Relaxed structures from a DFT study of atomic Cl adsorbed on Si-terminated NbSi2(10-12) precovered with 5.2 I per nm²

They can include metastable forms and reference structures, such as a clean host or a free molecule. Learned potentials proposed many of the starting structures, and made any amorphous part.

A slab (I8Nb27Si60), relaxed in rev-vdW-DF2 with the first 45 atoms held:
95
Lattice="14.3393 0 0 -4.658 10.7008 0 0 0 25" pbc="T T F"
Si 10.837 1.617 6
Si 6.56 2.243 6.037
Si -0.275 5.184 6
Si 9.787 5.81 6.037
Si 2.952 8.751 6
Si -1.325 9.377 6.037
Si 13.782 0.504 6.487
Si 2.67 4.071 6.487
Si 5.897 7.638 6.487
Nb 8.364 0.541 6.881
Si 4.105 1.081 6.863
Nb 11.592 4.108 6.881
Si 7.332 4.648 6.863
Nb 0.479 7.674 6.881
Si 10.559 8.215 6.863
Nb 0.284 2.986 7.313
Nb 3.511 6.553 7.313
Nb 6.738 10.12 7.313
Nb 1.702 0.082 7.744
Nb 4.929 3.648 7.744
Nb 8.156 7.215 7.744
Si 9.119 3.031 7.763
Si -1.993 6.598 7.763
Si 1.234 10.165 7.763
Si 12.238 1.901 8.138
Si 1.126 5.468 8.138
Si 4.353 9.035 8.138
Si 6.803 2.023 8.588
Si 2.526 2.649 8.626
Si 10.03 5.59 8.588
Si 5.753 6.216 8.626
Si -1.082 9.157 8.588
Si 8.981 9.783 8.626
Si 9.748 0.911 9.076
Si -1.364 4.478 9.076
Si 1.863 8.045 9.076
Nb 4.331 0.947 9.47
Si 0.071 1.487 9.451
Nb 7.558 4.514 9.47
Si 3.298 5.054 9.451
Nb 10.785 8.081 9.47
Si 6.525 8.621 9.451
Nb 10.589 3.393 9.901
Nb -0.523 6.96 9.901
Nb 2.704 10.526 9.901
Nb 12.008 0.495 10.281
Si 5.093 3.433 10.326
Nb 0.903 4.072 10.285
Si 8.323 7.001 10.323
Nb 4.127 7.636 10.287
Si -2.787 10.567 10.322
Si 8.221 2.297 10.706
Si 11.453 5.859 10.707
Si 0.339 9.432 10.703
Si 12.831 3.049 11.123
Si 1.727 6.638 11.148
Si 4.952 10.202 11.147
Si 2.686 2.41 11.236
Si 5.915 5.978 11.24
Si 9.141 9.546 11.24
Si 5.735 1.31 11.749
Si 8.953 4.878 11.742
Si -2.145 8.443 11.743
Nb 0.279 1.381 11.999
Nb 3.503 4.955 11.992
Nb 6.731 8.522 11.993
Si 10.482 1.861 12.181
Si -0.623 5.428 12.185
Si 2.587 8.991 12.175
Nb 3.353 0.205 12.434
Nb 6.574 3.774 12.442
Nb 9.805 7.343 12.438
Nb 8.004 0.811 12.841
Nb 0.122 7.95 12.838
Si 12.25 0.318 12.911
Si 1.186 3.938 12.906
Nb 11.212 4.398 12.866
Si 4.388 7.496 12.909
Si 4.208 2.752 13.111
Si 7.444 6.327 13.111
Si -3.655 9.882 13.101
Si -1.166 2.89 13.526
Si 8.905 3.104 13.515
Si -2.197 6.697 13.515
Si 1.024 10.252 13.514
Si 2.141 6.481 13.734
Si 5.311 9.986 13.735
I 3.13 1.508 15.126
I 6.377 5.096 15.109
I 9.625 8.654 15.118
I 6.924 0.461 15.559
I 10.126 4.039 15.587
I -0.943 7.607 15.561
I 2.557 5.835 16.17
I 5.77 9.379 16.173

A slab (I8Nb27Si60), relaxed in rev-vdW-DF2 with the first 45 atoms held:
95
Lattice="14.3393 0 0 -4.658 10.7008 0 0 0 25" pbc="T T F"
Si 10.837 1.617 6
Si 6.56 2.243 6.037
Si -0.275 5.184 6
Si 9.787 5.81 6.037
Si 2.952 8.751 6
Si -1.325 9.377 6.037
Si 13.782 0.504 6.487
Si 2.67 4.071 6.487
Si 5.897 7.638 6.487
Nb 8.364 0.541 6.881
Si 4.105 1.081 6.863
Nb 11.592 4.108 6.881
Si 7.332 4.648 6.863
Nb 0.479 7.674 6.881
Si 10.559 8.215 6.863
Nb 0.284 2.986 7.313
Nb 3.511 6.553 7.313
Nb 6.738 10.12 7.313
Nb 1.702 0.082 7.744
Nb 4.929 3.648 7.744
Nb 8.156 7.215 7.744
Si 9.119 3.031 7.763
Si -1.993 6.598 7.763
Si 1.234 10.165 7.763
Si 12.238 1.901 8.138
Si 1.126 5.468 8.138
Si 4.353 9.035 8.138
Si 6.803 2.023 8.588
Si 2.526 2.649 8.626
Si 10.03 5.59 8.588
Si 5.753 6.216 8.626
Si -1.082 9.157 8.588
Si 8.981 9.783 8.626
Si 9.748 0.911 9.076
Si -1.364 4.478 9.076
Si 1.863 8.045 9.076
Nb 4.331 0.947 9.47
Si 0.071 1.487 9.451
Nb 7.558 4.514 9.47
Si 3.298 5.054 9.451
Nb 10.785 8.081 9.47
Si 6.525 8.621 9.451
Nb 10.589 3.393 9.901
Nb -0.523 6.96 9.901
Nb 2.704 10.526 9.901
Nb 12.01 0.511 10.307
Si 5.092 3.431 10.322
Nb 0.897 4.068 10.288
Si 8.326 6.995 10.326
Nb 4.124 7.63 10.285
Si -2.79 10.57 10.327
Si 8.206 2.312 10.703
Si 11.46 5.858 10.711
Si 0.345 9.433 10.706
Si 12.851 3.132 11.141
Si 1.722 6.628 11.148
Si 4.951 10.194 11.148
Si 2.695 2.419 11.247
Si 9.152 9.549 11.233
Si 5.912 5.971 11.251
Si 5.748 1.315 11.748
Si 8.94 4.881 11.728
Si -2.137 8.456 11.735
Nb 0.288 1.405 11.996
Nb 3.511 4.959 11.99
Nb 6.722 8.502 11.996
Si 10.476 1.831 12.165
Si -0.617 5.416 12.215
Si 2.594 8.984 12.179
Nb 3.363 0.212 12.434
Nb 6.593 3.759 12.413
Nb 9.807 7.356 12.437
Nb 0.129 7.952 12.843
Si 12.193 0.128 12.93
Nb 8.021 0.83 12.851
Si 1.185 3.868 12.914
Nb 11.173 4.403 12.887
Si 4.365 7.429 12.907
Si 4.22 2.768 13.125
Si 7.474 6.316 13.115
Si -3.648 9.9 13.098
Si 12.737 2.37 13.457
Si 8.955 3.177 13.518
Si -2.202 6.72 13.499
Si 1.031 10.26 13.509
Si 2.075 6.384 13.728
Si 5.12 9.791 13.728
I 3.155 1.505 15.131
I 9.625 8.7 15.122
I 6.704 4.954 15.171
I 6.922 0.486 15.56
I -0.946 7.633 15.565
I 12.102 3.55 15.652
I 2.576 5.774 16.154
I 5.679 9.228 16.158

A slab (I8Nb27Si60), relaxed in rev-vdW-DF2 with the first 45 atoms held:
95
Lattice="14.3393 0 0 -4.658 10.7008 0 0 0 25" pbc="T T F"
Si 10.837 1.617 6
Si 6.56 2.243 6.037
Si -0.275 5.184 6
Si 9.787 5.81 6.037
Si 2.952 8.751 6
Si -1.325 9.377 6.037
Si 13.782 0.504 6.487
Si 2.67 4.071 6.487
Si 5.897 7.638 6.487
Nb 8.364 0.541 6.881
Si 4.105 1.081 6.863
Nb 11.592 4.108 6.881
Si 7.332 4.648 6.863
Nb 0.479 7.674 6.881
Si 10.559 8.215 6.863
Nb 0.284 2.986 7.313
Nb 3.511 6.553 7.313
Nb 6.738 10.12 7.313
Nb 1.702 0.082 7.744
Nb 4.929 3.648 7.744
Nb 8.156 7.215 7.744
Si 9.119 3.031 7.763
Si -1.993 6.598 7.763
Si 1.234 10.165 7.763
Si 12.238 1.901 8.138
Si 1.126 5.468 8.138
Si 4.353 9.035 8.138
Si 6.803 2.023 8.588
Si 2.526 2.649 8.626
Si 10.03 5.59 8.588
Si 5.753 6.216 8.626
Si -1.082 9.157 8.588
Si 8.981 9.783 8.626
Si 9.748 0.911 9.076
Si -1.364 4.478 9.076
Si 1.863 8.045 9.076
Nb 4.331 0.947 9.47
Si 0.071 1.487 9.451
Nb 7.558 4.514 9.47
Si 3.298 5.054 9.451
Nb 10.785 8.081 9.47
Si 6.525 8.621 9.451
Nb 10.589 3.393 9.901
Nb -0.523 6.96 9.901
Nb 2.704 10.526 9.901
Nb 12.01 0.499 10.29
Si 5.104 3.442 10.327
Nb 0.892 4.065 10.279
Si 8.322 7.004 10.325
Nb 4.125 7.655 10.324
Si -2.785 10.567 10.318
Si 8.238 2.292 10.713
Si 11.449 5.877 10.697
Si 0.34 9.415 10.714
Si 12.835 3.058 11.143
Si 2.688 2.409 11.233
Si 1.722 6.652 11.163
Si 4.965 10.274 11.159
Si 5.928 6.003 11.255
Si 9.15 9.548 11.254
Si 5.741 1.345 11.705
Si 8.984 4.898 11.73
Si -2.133 8.464 11.734
Nb 0.285 1.388 11.99
Nb 3.491 4.944 11.984
Nb 6.752 8.551 12
Si 10.504 1.858 12.219
Si -0.6 5.376 12.163
Si 2.548 9.021 12.191
Nb 3.395 0.221 12.389
Nb 6.586 3.811 12.44
Nb 9.855 7.332 12.4
Nb 11.261 4.411 12.846
Si 12.308 0.273 12.92
Nb 7.964 0.854 12.906
Si 1.146 3.778 12.896
Nb 0.132 7.992 12.919
Si 4.234 7.262 12.957
Si 4.251 2.764 13.093
Si 7.486 6.361 13.117
Si -3.614 9.904 13.099
Si 8.912 3.176 13.496
Si -2.106 6.733 13.502
Si 4.836 9.476 13.465
Si 1.059 10.383 13.62
Si 13.116 2.751 13.717
Si 1.726 6.037 13.709
I 3.372 1.469 15.118
I 6.371 5.157 15.125
I 10.08 8.486 15.173
I 9.019 0.108 15.626
I 10.155 4.131 15.554
I 0.6 8.81 15.72
I -0.769 2.065 16.136
I 2.162 5.351 16.128

A slab (I8Nb27Si60), relaxed in rev-vdW-DF2 with the first 45 atoms held:
95
Lattice="14.3393 0 0 -4.658 10.7008 0 0 0 25" pbc="T T F"
Si 10.837 1.617 6
Si 6.56 2.243 6.037
Si -0.275 5.184 6
Si 9.787 5.81 6.037
Si 2.952 8.751 6
Si -1.325 9.377 6.037
Si 13.782 0.504 6.487
Si 2.67 4.071 6.487
Si 5.897 7.638 6.487
Nb 8.364 0.541 6.881
Si 4.105 1.081 6.863
Nb 11.592 4.108 6.881
Si 7.332 4.648 6.863
Nb 0.479 7.674 6.881
Si 10.559 8.215 6.863
Nb 0.284 2.986 7.313
Nb 3.511 6.553 7.313
Nb 6.738 10.12 7.313
Nb 1.702 0.082 7.744
Nb 4.929 3.648 7.744
Nb 8.156 7.215 7.744
Si 9.119 3.031 7.763
Si -1.993 6.598 7.763
Si 1.234 10.165 7.763
Si 12.238 1.901 8.138
Si 1.126 5.468 8.138
Si 4.353 9.035 8.138
Si 6.803 2.023 8.588
Si 2.526 2.649 8.626
Si 10.03 5.59 8.588
Si 5.753 6.216 8.626
Si -1.082 9.157 8.588
Si 8.981 9.783 8.626
Si 9.748 0.911 9.076
Si -1.364 4.478 9.076
Si 1.863 8.045 9.076
Nb 4.331 0.947 9.47
Si 0.071 1.487 9.451
Nb 7.558 4.514 9.47
Si 3.298 5.054 9.451
Nb 10.785 8.081 9.47
Si 6.525 8.621 9.451
Nb 10.589 3.393 9.901
Nb -0.523 6.96 9.901
Nb 2.704 10.526 9.901
Nb 12.008 0.485 10.296
Si 5.086 3.446 10.328
Nb 0.893 4.071 10.315
Si 8.309 6.991 10.327
Si -2.78 10.566 10.316
Nb 4.119 7.645 10.36
Si 8.219 2.282 10.718
Si 11.449 5.864 10.702
Si 0.288 9.441 10.683
Si 12.837 3.051 11.071
Si 4.979 10.244 11.129
Si 2.717 2.423 11.224
Si 1.749 6.645 11.194
Si 9.192 9.54 11.2
Si 5.882 5.986 11.281
Si 8.964 4.879 11.71
Si -2.165 8.456 11.732
Si 5.772 1.306 11.756
Nb 0.291 1.38 12.003
Nb 3.485 4.92 12.018
Nb 6.807 8.557 11.975
Si 2.411 8.987 12.03
Si 10.536 1.84 12.112
Si -0.688 5.406 12.137
Nb 3.362 0.221 12.429
Nb 6.625 3.735 12.393
Nb 9.815 7.35 12.427
Nb 0.054 7.967 12.84
Si 12.352 0.31 12.895
Nb 8.078 0.759 12.904
Nb 11.205 4.365 12.876
Si 1.151 3.748 12.973
Si 4.512 8.579 13.016
Si 4.254 2.75 13.118
Si 7.495 6.313 13.071
Si -3.636 9.893 13.11
Si 13.097 2.77 13.474
Si 8.964 3.133 13.475
Si -2.234 6.696 13.5
Si 0.998 10.249 13.52
Si 1.446 5.976 13.572
Si 5.659 10.466 14.002
I 3.903 6.35 14.658
I 9.619 8.685 15.118
I 3.183 1.487 15.157
I 7.183 4.745 15.225
I 6.961 0.362 15.573
I -1 7.625 15.6
I 11.897 3.427 15.709
I 6.034 9.886 16.435

A slab (ClI8Nb27Si60), relaxed in rev-vdW-DF2 with the first 45 atoms held:
96
Lattice="14.3393 0 0 -4.658 10.7008 0 0 0 22.5" pbc="T T F"
Si 10.837 1.617 6
Si 6.56 2.243 6.037
Si -0.275 5.184 6
Si 9.787 5.81 6.037
Si 2.952 8.751 6
Si -1.325 9.377 6.037
Si 13.782 0.504 6.487
Si 2.67 4.071 6.487
Si 5.897 7.638 6.487
Nb 8.364 0.541 6.881
Si 4.105 1.081 6.863
Nb 11.592 4.108 6.881
Si 7.332 4.648 6.863
Nb 0.479 7.674 6.881
Si 10.559 8.215 6.863
Nb 0.284 2.986 7.313
Nb 3.511 6.553 7.313
Nb 6.738 10.12 7.313
Nb 1.702 0.082 7.744
Nb 4.929 3.648 7.744
Nb 8.156 7.215 7.744
Si 9.119 3.031 7.763
Si -1.993 6.598 7.763
Si 1.234 10.165 7.763
Si 12.238 1.901 8.138
Si 1.126 5.468 8.138
Si 4.353 9.035 8.138
Si 6.803 2.023 8.588
Si 2.526 2.649 8.626
Si 10.03 5.59 8.588
Si 5.753 6.216 8.626
Si -1.082 9.157 8.588
Si 8.981 9.783 8.626
Si 9.748 0.911 9.076
Si -1.364 4.478 9.076
Si 1.863 8.045 9.076
Nb 4.331 0.947 9.47
Si 0.071 1.487 9.451
Nb 7.558 4.514 9.47
Si 3.298 5.054 9.451
Nb 10.785 8.081 9.47
Si 6.525 8.621 9.451
Nb 10.589 3.393 9.901
Nb -0.523 6.96 9.901
Nb 2.704 10.526 9.901
Nb 12.012 0.502 10.284
Si 5.094 3.433 10.326
Nb 0.9 4.069 10.284
Si 8.321 7 10.328
Nb 4.127 7.635 10.283
Si -2.792 10.567 10.327
Si 8.223 2.297 10.705
Si 11.449 5.864 10.705
Si 0.337 9.43 10.706
Si 12.837 3.068 11.15
Si 1.725 6.636 11.145
Si 2.685 2.413 11.242
Si 5.915 5.98 11.241
Si 9.141 9.546 11.244
Si 4.953 10.204 11.15
Si 5.733 1.308 11.753
Si 8.959 4.877 11.754
Si -2.152 8.443 11.757
Nb 0.275 1.386 11.995
Nb 3.502 4.954 11.993
Nb 6.73 8.52 11.995
Si 10.474 1.855 12.179
Si -0.639 5.42 12.173
Si 2.589 8.99 12.176
Nb 3.351 0.206 12.44
Nb 6.577 3.773 12.438
Nb 9.805 7.339 12.444
Nb 8.006 0.812 12.84
Nb 11.233 4.38 12.839
Nb 0.127 7.941 12.84
Si 12.276 0.361 12.907
Si 1.164 3.935 12.908
Si 4.394 7.498 12.901
Si 4.218 2.756 13.107
Si 7.438 6.323 13.117
Si -3.666 9.89 13.112
Si 8.91 3.113 13.519
Si -2.193 6.676 13.522
Si 1.029 10.243 13.522
Si -1.087 2.914 13.74
Si 2.156 6.493 13.745
Si 5.363 10.04 13.74
I 3.171 1.524 15.117
I 6.363 5.085 15.118
I 9.641 8.65 15.12
I 6.945 0.446 15.564
I 10.161 4.023 15.56
I -0.914 7.539 15.571
Cl 2.533 5.98 15.772
I -0.653 2.288 16.172
I 5.794 9.389 16.168

A slab (ClI8Nb27Si60), relaxed in rev-vdW-DF2 with the first 45 atoms held:
96
Lattice="14.3393 0 0 -4.658 10.7008 0 0 0 22.5" pbc="T T F"
Si 10.837 1.617 6
Si 6.56 2.243 6.037
Si -0.275 5.184 6
Si 9.787 5.81 6.037
Si 2.952 8.751 6
Si -1.325 9.377 6.037
Si 13.782 0.504 6.487
Si 2.67 4.071 6.487
Si 5.897 7.638 6.487
Nb 8.364 0.541 6.881
Si 4.105 1.081 6.863
Nb 11.592 4.108 6.881
Si 7.332 4.648 6.863
Nb 0.479 7.674 6.881
Si 10.559 8.215 6.863
Nb 0.284 2.986 7.313
Nb 3.511 6.553 7.313
Nb 6.738 10.12 7.313
Nb 1.702 0.082 7.744
Nb 4.929 3.648 7.744
Nb 8.156 7.215 7.744
Si 9.119 3.031 7.763
Si -1.993 6.598 7.763
Si 1.234 10.165 7.763
Si 12.238 1.901 8.138
Si 1.126 5.468 8.138
Si 4.353 9.035 8.138
Si 6.803 2.023 8.588
Si 2.526 2.649 8.626
Si 10.03 5.59 8.588
Si 5.753 6.216 8.626
Si -1.082 9.157 8.588
Si 8.981 9.783 8.626
Si 9.748 0.911 9.076
Si -1.364 4.478 9.076
Si 1.863 8.045 9.076
Nb 4.331 0.947 9.47
Si 0.071 1.487 9.451
Nb 7.558 4.514 9.47
Si 3.298 5.054 9.451
Nb 10.785 8.081 9.47
Si 6.525 8.621 9.451
Nb 10.589 3.393 9.901
Nb -0.523 6.96 9.901
Nb 2.704 10.526 9.901
Nb 12.012 0.502 10.281
Si 5.093 3.434 10.327
Nb 0.9 4.07 10.285
Si 8.319 6.999 10.327
Nb 4.127 7.634 10.285
Si -2.79 10.567 10.326
Si 8.224 2.297 10.706
Si 11.449 5.864 10.703
Si 0.336 9.43 10.706
Si 12.838 3.07 11.148
Si 4.953 10.202 11.15
Si 2.686 2.412 11.243
Si 5.919 5.983 11.248
Si 1.725 6.638 11.15
Si 9.143 9.548 11.233
Si 5.732 1.31 11.755
Si 8.957 4.883 11.753
Si -2.159 8.45 11.754
Nb 0.272 1.384 11.997
Nb 3.502 4.955 11.996
Nb 6.732 8.522 11.994
Si 10.475 1.855 12.179
Si -0.635 5.42 12.176
Si 2.588 8.988 12.173
Nb 3.347 0.207 12.445
Nb 6.579 3.775 12.441
Nb 9.808 7.346 12.432
Nb 8.008 0.81 12.842
Nb 11.231 4.38 12.838
Nb 0.116 7.95 12.838
Si 12.28 0.357 12.899
Si 1.167 3.927 12.908
Si 4.391 7.5 12.91
Si 4.218 2.758 13.109
Si 7.445 6.332 13.127
Si -3.677 9.892 13.111
Si 8.912 3.113 13.52
Si -2.196 6.675 13.505
Si 1.034 10.244 13.52
Si -1.088 2.918 13.736
Si 2.123 6.474 13.741
Si 5.386 10.059 13.737
Cl 9.788 8.718 14.742
I 3.19 1.521 15.122
I 6.385 5.075 15.116
I 6.97 0.41 15.569
I 10.17 4.008 15.563
I -1.015 7.638 15.556
I 5.936 9.426 16.136
I -0.649 2.257 16.153
I 2.542 5.846 16.171

A slab (ClI8Nb27Si60), relaxed in rev-vdW-DF2 with the first 45 atoms held:
96
Lattice="14.3393 0 0 -4.658 10.7008 0 0 0 22.5" pbc="T T F"
Si 10.837 1.617 6
Si 6.56 2.243 6.037
Si -0.275 5.184 6
Si 9.787 5.81 6.037
Si 2.952 8.751 6
Si -1.325 9.377 6.037
Si 13.782 0.504 6.487
Si 2.67 4.071 6.487
Si 5.897 7.638 6.487
Nb 8.364 0.541 6.881
Si 4.105 1.081 6.863
Nb 11.592 4.108 6.881
Si 7.332 4.648 6.863
Nb 0.479 7.674 6.881
Si 10.559 8.215 6.863
Nb 0.284 2.986 7.313
Nb 3.511 6.553 7.313
Nb 6.738 10.12 7.313
Nb 1.702 0.082 7.744
Nb 4.929 3.648 7.744
Nb 8.156 7.215 7.744
Si 9.119 3.031 7.763
Si -1.993 6.598 7.763
Si 1.234 10.165 7.763
Si 12.238 1.901 8.138
Si 1.126 5.468 8.138
Si 4.353 9.035 8.138
Si 6.803 2.023 8.588
Si 2.526 2.649 8.626
Si 10.03 5.59 8.588
Si 5.753 6.216 8.626
Si -1.082 9.157 8.588
Si 8.981 9.783 8.626
Si 9.748 0.911 9.076
Si -1.364 4.478 9.076
Si 1.863 8.045 9.076
Nb 4.331 0.947 9.47
Si 0.071 1.487 9.451
Nb 7.558 4.514 9.47
Si 3.298 5.054 9.451
Nb 10.785 8.081 9.47
Si 6.525 8.621 9.451
Nb 10.589 3.393 9.901
Nb -0.523 6.96 9.901
Nb 2.704 10.526 9.901
Nb 12.012 0.502 10.285
Si 5.093 3.433 10.327
Nb 0.9 4.069 10.285
Si 8.32 7 10.328
Nb 4.127 7.635 10.284
Si -2.792 10.566 10.327
Si 8.223 2.297 10.706
Si 11.45 5.863 10.705
Si 0.337 9.43 10.706
Si 12.836 3.068 11.15
Si 1.725 6.635 11.144
Si 4.952 10.204 11.149
Si 2.686 2.412 11.241
Si 5.916 5.979 11.24
Si 9.142 9.545 11.243
Si 5.732 1.309 11.753
Si 8.958 4.878 11.754
Si -2.152 8.443 11.757
Nb 0.275 1.386 11.994
Nb 3.503 4.953 11.993
Nb 6.729 8.52 11.994
Si 10.473 1.856 12.179
Si -0.638 5.421 12.174
Si 2.588 8.99 12.177
Nb 3.351 0.206 12.44
Nb 6.576 3.773 12.439
Nb 9.805 7.339 12.444
Nb 8.005 0.812 12.84
Nb 11.231 4.38 12.839
Nb 0.127 7.941 12.84
Si 12.274 0.36 12.908
Si 1.165 3.933 12.907
Si 4.391 7.497 12.902
Si 4.217 2.755 13.108
Si 7.438 6.323 13.116
Si -3.666 9.89 13.111
Si 8.909 3.114 13.518
Si -2.192 6.675 13.521
Si 1.027 10.244 13.521
Si -1.09 2.913 13.736
Si 2.149 6.484 13.744
Si 5.359 10.037 13.737
I 3.172 1.523 15.118
I 6.362 5.085 15.118
I 9.642 8.65 15.121
I 6.946 0.444 15.562
I 10.16 4.022 15.559
I -0.914 7.539 15.57
Cl 2.527 5.97 15.771
I -0.658 2.284 16.167
I 5.79 9.386 16.163

A slab (ClI8Nb27Si60), relaxed in rev-vdW-DF2 with the first 45 atoms held:
96
Lattice="14.3393 0 0 -4.658 10.7008 0 0 0 22.5" pbc="T T F"
Si 10.837 1.617 6
Si 6.56 2.243 6.037
Si -0.275 5.184 6
Si 9.787 5.81 6.037
Si 2.952 8.751 6
Si -1.325 9.377 6.037
Si 13.782 0.504 6.487
Si 2.67 4.071 6.487
Si 5.897 7.638 6.487
Nb 8.364 0.541 6.881
Si 4.105 1.081 6.863
Nb 11.592 4.108 6.881
Si 7.332 4.648 6.863
Nb 0.479 7.674 6.881
Si 10.559 8.215 6.863
Nb 0.284 2.986 7.313
Nb 3.511 6.553 7.313
Nb 6.738 10.12 7.313
Nb 1.702 0.082 7.744
Nb 4.929 3.648 7.744
Nb 8.156 7.215 7.744
Si 9.119 3.031 7.763
Si -1.993 6.598 7.763
Si 1.234 10.165 7.763
Si 12.238 1.901 8.138
Si 1.126 5.468 8.138
Si 4.353 9.035 8.138
Si 6.803 2.023 8.588
Si 2.526 2.649 8.626
Si 10.03 5.59 8.588
Si 5.753 6.216 8.626
Si -1.082 9.157 8.588
Si 8.981 9.783 8.626
Si 9.748 0.911 9.076
Si -1.364 4.478 9.076
Si 1.863 8.045 9.076
Nb 4.331 0.947 9.47
Si 0.071 1.487 9.451
Nb 7.558 4.514 9.47
Si 3.298 5.054 9.451
Nb 10.785 8.081 9.47
Si 6.525 8.621 9.451
Nb 10.589 3.393 9.901
Nb -0.523 6.96 9.901
Nb 2.704 10.526 9.901
Nb 12.012 0.502 10.281
Si 5.093 3.434 10.327
Nb 0.9 4.069 10.284
Si 8.319 6.999 10.327
Nb 4.128 7.634 10.285
Si -2.79 10.568 10.326
Si 8.224 2.296 10.706
Si 11.449 5.864 10.703
Si 0.336 9.43 10.706
Si 12.838 3.07 11.149
Si 4.953 10.203 11.15
Si 2.687 2.413 11.243
Si 5.919 5.983 11.248
Si 1.726 6.64 11.151
Si 9.143 9.548 11.234
Si 5.731 1.311 11.755
Si 8.957 4.883 11.753
Si -2.161 8.451 11.754
Nb 0.273 1.384 11.996
Nb 3.501 4.955 11.996
Nb 6.731 8.522 11.994
Si 10.475 1.856 12.18
Si -0.636 5.42 12.175
Si 2.587 8.989 12.172
Nb 3.347 0.206 12.445
Nb 6.579 3.774 12.441
Nb 9.808 7.346 12.433
Nb 8.007 0.81 12.842
Nb 11.231 4.379 12.839
Nb 0.115 7.95 12.838
Si 12.279 0.356 12.898
Si 1.163 3.927 12.908
Si 4.387 7.5 12.91
Si 4.218 2.757 13.109
Si 7.445 6.332 13.127
Si -3.678 9.892 13.111
Si 8.913 3.112 13.519
Si -2.197 6.675 13.505
Si 1.033 10.244 13.519
Si -1.09 2.913 13.738
Si 2.122 6.474 13.741
Si 5.388 10.062 13.738
Cl 9.79 8.715 14.742
I 3.189 1.521 15.122
I 6.385 5.074 15.116
I 6.969 0.409 15.569
I 10.169 4.007 15.563
I -1.015 7.638 15.556
I 5.935 9.422 16.135
I -0.649 2.256 16.155
I 2.54 5.841 16.171

A slab (I8Nb27Si60), relaxed in rev-vdW-DF2 with the first 45 atoms held:
95
Lattice="14.3393 0 0 -4.658 10.7008 0 0 0 22.5" pbc="T T F"
Si 10.837 1.617 6
Si 6.56 2.243 6.037
Si -0.275 5.184 6
Si 9.787 5.81 6.037
Si 2.952 8.751 6
Si -1.325 9.377 6.037
Si 13.782 0.504 6.487
Si 2.67 4.071 6.487
Si 5.897 7.638 6.487
Nb 8.364 0.541 6.881
Si 4.105 1.081 6.863
Nb 11.592 4.108 6.881
Si 7.332 4.648 6.863
Nb 0.479 7.674 6.881
Si 10.559 8.215 6.863
Nb 0.284 2.986 7.313
Nb 3.511 6.553 7.313
Nb 6.738 10.12 7.313
Nb 1.702 0.082 7.744
Nb 4.929 3.648 7.744
Nb 8.156 7.215 7.744
Si 9.119 3.031 7.763
Si -1.993 6.598 7.763
Si 1.234 10.165 7.763
Si 12.238 1.901 8.138
Si 1.126 5.468 8.138
Si 4.353 9.035 8.138
Si 6.803 2.023 8.588
Si 2.526 2.649 8.626
Si 10.03 5.59 8.588
Si 5.753 6.216 8.626
Si -1.082 9.157 8.588
Si 8.981 9.783 8.626
Si 9.748 0.911 9.076
Si -1.364 4.478 9.076
Si 1.863 8.045 9.076
Nb 4.331 0.947 9.47
Si 0.071 1.487 9.451
Nb 7.558 4.514 9.47
Si 3.298 5.054 9.451
Nb 10.785 8.081 9.47
Si 6.525 8.621 9.451
Nb 10.589 3.393 9.901
Nb -0.523 6.96 9.901
Nb 2.704 10.526 9.901
Nb 12.012 0.502 10.287
Si 5.098 3.433 10.322
Nb 0.896 4.061 10.281
Si 8.32 7 10.326
Nb 4.13 7.639 10.285
Si -2.79 10.568 10.323
Si 8.224 2.299 10.703
Si 11.448 5.864 10.706
Si 0.34 9.426 10.707
Si 12.837 3.068 11.147
Si 1.718 6.615 11.122
Si 4.954 10.206 11.148
Si 2.687 2.411 11.239
Si 5.913 5.976 11.236
Si 9.142 9.544 11.24
Si 5.739 1.309 11.743
Si 8.962 4.876 11.749
Si -2.16 8.445 11.743
Nb 0.276 1.388 11.993
Nb 3.505 4.947 11.999
Nb 6.729 8.521 11.993
Si 10.472 1.858 12.175
Si -0.63 5.429 12.181
Si 2.604 8.996 12.185
Nb 3.351 0.208 12.438
Nb 6.58 3.772 12.435
Nb 9.801 7.34 12.443
Nb 8.007 0.817 12.838
Nb 11.231 4.379 12.841
Si 12.274 0.365 12.909
Si 1.14 3.888 12.911
Si 4.414 7.508 12.907
Nb 0.1 7.965 12.866
Si 4.23 2.748 13.101
Si 7.435 6.318 13.111
Si -3.669 9.894 13.111
Si 8.909 3.118 13.514
Si 2.067 6.465 13.525
Si -2.207 6.672 13.516
Si 1.03 10.264 13.516
Si -1.133 2.864 13.736
Si 5.373 10.057 13.736
I 3.171 1.518 15.119
I 6.356 5.074 15.126
I 9.608 8.66 15.111
I 6.944 0.473 15.561
I 10.152 4.03 15.559
I -0.983 7.601 15.589
I -0.68 2.251 16.174
I 5.787 9.406 16.17
